BaAgAuSiSe4 (C2)

This crystal was modelled from BaAu2SiSe4 (I222; itself a constructed crystal) by replacing 50% of the Au by Ag in an ordered pattern.

Our DFT code relaxed the cell in HSE06, with our DFT code's soft PAW datasets, plane waves to 420 eV, Gaussian smearing of 0.02 eV. A copy was also relaxed with r2SCAN (our DFT code) and the machine-learned potential PET-OMat-S.

Computing times, on virtual CPUs of a shared AMD EPYC server
Method | k-points | One run
HSE06 (our DFT code) | 5×5×5 | 88 s on 4 CPUs
HSE06 (VASP) | 3×3×3 | not given
r2SCAN (our DFT code) | 5×5×5 | 2.1 min on 1 CPU
SCAN (VASP) | 5×5×5 | not given
TM (VASP) | 5×5×5 | not given
DD-r2SCANH (VASP) | 3×3×3 | not given
PET-OMat-S | n/a | under 1 s on 1 CPU
One run is the wall time to compute the 8-atom cell from scratch, at fixed geometry with those k-points, plus any analysis of its bands, orbitals and charges, which differs between methods. One run of DD-r2SCANH (VASP) leaves out the run for its permittivity. Semilocal runs correct the energies, forces and stresses of HSE06 (VASP) for a coarse k-mesh, and a single run's time leaves them out.

data_BaAgAuSiSe4
_symmetry_space_group_name_H-M 'C2'
_symmetry_Int_Tables_number 5
_cell_length_a 10.055
_cell_length_b 8.39
_cell_length_c 6.809
_cell_angle_alpha 90
_cell_angle_beta 130.06
_cell_angle_gamma 90
loop_
_atom_site_label
_atom_site_fract_x
_atom_site_fract_y
_atom_site_fract_z
Si1 0 0.4996 0
Se1 0.3223 0.8427 0.0134
Se2 0.3279 0.1591 0.6403
Ba1 0 0.0044 0
Ag1 0 0.3205 0.5
Au1 0 0.6719 0.5

Band gap (eV): HSE06 gives 1.43, r2SCAN gives 0.92
Formation energy (eV/atom): HSE06 gives −0.892, r2SCAN gives −0.899, PET-OMat-S gives −0.770
Volume per atom (Å³): HSE06 gives 27.47, r2SCAN gives 27.20, PET-OMat-S gives 27.97
Bulk modulus (GPa): PET-OMat-S gives 28
Harmonic-mean electron mass (m_e): r2SCAN gives 0.254
Harmonic-mean hole mass (m_e): r2SCAN gives 0.38

In HSE06 the gap is indirect. LDA in the program VASP disagrees on the band gap, giving 0.16 eV. PBEsol in our DFT code disagrees on the band gap, giving 0.31 eV.

At 0 K, PBEsol in our DFT code finds no imaginary vibration at the zone centre. Its HSE06 energy of mixing from BaAu2SiSe4 and BaAg2SiSe4 in the I222 structure is +3 meV/atom.